Relaxed point defects in LiPd2Zr2 (I4/mmm)

Each is one defect in a periodic cell, named by the atoms that it adds and removes. Nearby atoms may have rearranged, and its site needn't be the most stable one. Unless it was free, the lattice is the bulk crystal's, which may come from another functional.

One interstitial H atom (HLi4Pd8Zr8), relaxed in r2SCAN with the lattice free:
21
Lattice="-6.6601 0.005 -0.009 -6.655 -6.655 0 -21.6308 -4.9894 7.948" pbc="T T T"
Pd -11.61 -4.995 1.341
Pd -8.315 -5.011 1.338
Pd -8.309 -1.661 1.33
Pd -4.963 -1.678 1.343
Zr -16.621 -6.667 2.914
Zr -13.289 -6.627 2.862
Zr -13.295 -3.371 2.86
Zr -9.963 -3.33 2.921
H -19.957 -8.322 3.918
Zr -21.62 -4.983 4.915
Zr -18.302 -4.986 4.923
Zr -24.917 -8.309 4.974
Zr -21.661 -8.314 4.976
Pd -29.956 -9.99 6.498
Pd -26.606 -9.984 6.506
Pd -26.623 -6.637 6.493
Pd -23.285 -6.63 6.495
Li -28.273 -8.317 7.892
Li -24.941 -8.305 7.906
Li -24.966 -5.01 7.892
Li -21.6 -4.991 7.888
